Relaxed structures: Fm-3m Th(111) on Cmcm HfTe5(010)

16 cells of Th(111) on 3 of HfTe5(010), with [1-21] along [100]; the film is strained by −2.6% and −3.5% in the plane and +1.8% along its normal. The learned potential PET-MAD placed the film on the substrate, for up to three pairs of terminations. DFT then relaxed up to 6 Å on each side of the interface, with the rest of the substrate held and the rest of the film rigid, and the same atoms of each slab alone.

The interface (Hf12Te60Th64), relaxed in r2SCAN+rVV10:
136
Lattice="11.9834 0 0 0 13.7101 0 0 0 38.4" pbc="T T F"
Te 1.994 2.042 7.498
Te 5.989 2.042 7.498
Te 9.983 2.042 7.498
Te 1.99 4.798 7.488
Te 5.984 4.798 7.488
Te 9.979 4.798 7.488
Te 0 10.295 8.825
Te 3.994 10.295 8.825
Te 7.989 10.295 8.825
Hf 3.989 3.43 9.178
Hf 7.983 3.43 9.178
Hf 11.978 3.43 9.178
Te 1.991 7.726 9.522
Te 5.986 7.726 9.522
Te 9.98 7.726 9.522
Te 1.989 12.84 9.523
Te 5.984 12.84 9.523
Te 9.978 12.84 9.523
Te 3.992 0.887 10.72
Te 7.986 0.887 10.72
Te 11.981 0.887 10.72
Te 3.987 5.972 10.719
Te 7.981 5.972 10.719
Te 11.976 5.972 10.719
Hf 1.999 10.283 11.031
Hf 5.994 10.283 11.031
Hf 9.988 10.283 11.031
Te 1.993 3.442 11.37
Te 5.987 3.442 11.37
Te 9.982 3.442 11.37
Te 0 8.903 12.714
Te 3.994 8.903 12.714
Te 7.989 8.903 12.714
Te 0 11.662 12.714
Te 3.994 11.662 12.714
Te 7.989 11.662 12.714
Te 0 2.048 14.82
Te 3.994 2.048 14.82
Te 7.989 2.048 14.82
Te 0 4.807 14.82
Te 3.994 4.807 14.82
Te 7.989 4.807 14.82
Te 6.053 10.284 16.155
Te 1.905 10.284 16.261
Hf 2 3.429 16.447
Hf 5.99 3.428 16.417
Hf 9.983 3.427 16.443
Te 9.996 10.291 16.383
Te 4.025 7.763 16.698
Te 4.026 12.806 16.701
Te 7.979 7.826 16.803
Te 7.975 12.747 16.81
Te 11.964 7.863 16.898
Te 11.966 12.71 16.898
Te 9.974 0.938 17.976
Te 1.997 0.994 18.016
Te 5.987 1.019 18.003
Te 5.987 5.845 17.991
Te 1.992 5.869 18.011
Te 9.974 5.918 17.97
Hf 4.031 10.285 18.258
Hf 7.893 10.284 18.503
Hf 0.007 10.286 18.655
Te 3.997 3.438 18.762
Te 7.995 3.43 18.784
Te 11.967 3.429 18.802
Te 2.239 8.591 19.854
Te 5.839 8.58 19.86
Te 2.238 11.982 19.855
Te 5.839 11.985 19.863
Te 9.845 8.585 19.954
Te 9.846 11.982 19.959
Th 1.31 1.622 21.42
Th 1.309 5.224 21.423
Th 7.145 1.731 21.601
Th 10.116 3.423 21.616
Th 7.15 5.115 21.607
Th 4.209 3.426 22.066
Th 4.098 10.281 22.055
Th 4.193 0.01 22.248
Th 4.188 6.839 22.238
Th 10.32 0.195 22.363
Th 10.319 6.652 22.354
Th 7.471 8.493 22.411
Th 7.47 12.069 22.415
Th 1.073 8.502 22.61
Th 10.339 10.279 22.56
Th 1.074 12.049 22.61
Th 0.208 3.42 24.639
Th 9.207 1.779 25.044
Th 6.284 3.42 24.951
Th 9.207 5.062 25.045
Th 3.193 1.756 25.104
Th 3.192 5.088 25.103
Th 0.289 0.099 25.235
Th 6.281 0.055 25.192
Th 0.287 6.743 25.233
Th 6.278 6.786 25.18
Th 3.296 8.554 25.24
Th 6.283 10.276 25.2
Th 3.298 12 25.242
Th 9.311 8.508 25.294
Th 9.312 12.044 25.296
Th 0.272 10.276 25.453
Th 5.225 1.707 28.103
Th 11.217 1.707 28.103
Th 2.229 3.421 28.103
Th 8.221 3.421 28.103
Th 5.225 5.134 28.103
Th 11.217 5.134 28.103
Th 2.229 6.848 28.103
Th 8.221 6.848 28.103
Th 5.225 8.562 28.103
Th 11.217 8.562 28.103
Th 2.229 10.276 28.103
Th 8.221 10.276 28.103
Th 5.225 11.989 28.103
Th 11.217 11.989 28.103
Th 2.229 13.703 28.103
Th 8.221 13.703 28.103
Th 4.218 0.017 30.89
Th 10.21 0.017 30.89
Th 1.222 1.731 30.89
Th 7.214 1.731 30.89
Th 4.218 3.445 30.89
Th 10.21 3.445 30.89
Th 1.222 5.158 30.89
Th 7.214 5.158 30.89
Th 4.218 6.872 30.89
Th 10.21 6.872 30.89
Th 1.222 8.586 30.89
Th 7.214 8.586 30.89
Th 4.218 10.3 30.89
Th 10.21 10.3 30.89
Th 1.222 12.014 30.89
Th 7.214 12.014 30.89

The strained slab of Fm-3m Th(111) alone (Th64), relaxed in r2SCAN+rVV10:
64
Lattice="11.9834 0 0 0 13.7101 0 0 0 21.6" pbc="T T F"
Th 7.362 1.65 6.482
Th 1.37 1.654 6.487
Th 4.367 3.366 6.486
Th 10.358 3.366 6.488
Th 1.371 5.079 6.485
Th 7.361 5.081 6.487
Th 4.366 6.795 6.485
Th 10.359 6.795 6.487
Th 1.371 8.508 6.484
Th 7.363 8.506 6.487
Th 4.366 10.22 6.485
Th 10.359 10.222 6.486
Th 1.369 11.933 6.486
Th 7.363 11.937 6.486
Th 4.368 13.65 6.487
Th 10.357 13.649 6.484
Th 0.315 -0.001 9.351
Th 6.308 0 9.354
Th 3.311 1.713 9.353
Th 9.302 1.713 9.351
Th 0.316 3.427 9.354
Th 6.308 3.427 9.351
Th 3.311 5.142 9.352
Th 9.303 5.141 9.352
Th 0.316 6.854 9.352
Th 6.307 6.854 9.353
Th 3.311 8.568 9.352
Th 9.304 8.569 9.352
Th 0.316 10.282 9.353
Th 6.308 10.282 9.351
Th 3.311 11.997 9.351
Th 9.303 11.996 9.352
Th 5.288 1.71 12.259
Th 11.279 1.71 12.259
Th 2.292 3.424 12.259
Th 8.284 3.424 12.259
Th 5.288 5.138 12.259
Th 11.279 5.138 12.259
Th 2.292 6.852 12.259
Th 8.284 6.852 12.259
Th 5.288 8.566 12.259
Th 11.279 8.566 12.259
Th 2.292 10.279 12.259
Th 8.284 10.279 12.259
Th 5.288 11.993 12.259
Th 11.279 11.993 12.259
Th 2.292 13.707 12.259
Th 8.284 13.707 12.259
Th 4.281 0.021 15.046
Th 10.273 0.021 15.046
Th 1.285 1.734 15.046
Th 7.277 1.734 15.046
Th 4.281 3.448 15.046
Th 10.273 3.448 15.046
Th 1.285 5.162 15.046
Th 7.277 5.162 15.046
Th 4.281 6.876 15.046
Th 10.273 6.876 15.046
Th 1.285 8.59 15.046
Th 7.277 8.59 15.046
Th 4.281 10.303 15.046
Th 10.273 10.303 15.046
Th 1.285 12.017 15.046
Th 7.277 12.017 15.046
